Relaxed surfaces of In5Zr4Cu2 (I4/mmm)

Miller indices refer to the conventional cell with roughly a = 3.1 Å, c = 43.2 Å. A slab's termination, or an adsorbate's site, needn't be the most stable one. Unless it was free, the lattice is the bulk crystal's, which may come from another functional.

A (001) slab (2 Cu, 5 In and 4 Zr atoms), relaxed in r2SCAN with the first 5 atoms held:
11
Lattice="3.1554 0 0 0 3.1554 0 0 0 34.9659" pbc="T T F"
In 1.578 1.578 13.062
Zr 0 0 15.294
In 1.578 1.578 17.483
Zr 0 0 19.672
In 1.578 1.578 21.904
In 0 0 7.594
Zr 1.578 1.578 9.662
Cu 0 0 11.462
Cu 0 0 23.503
Zr 1.578 1.578 25.304
In 0 0 27.372
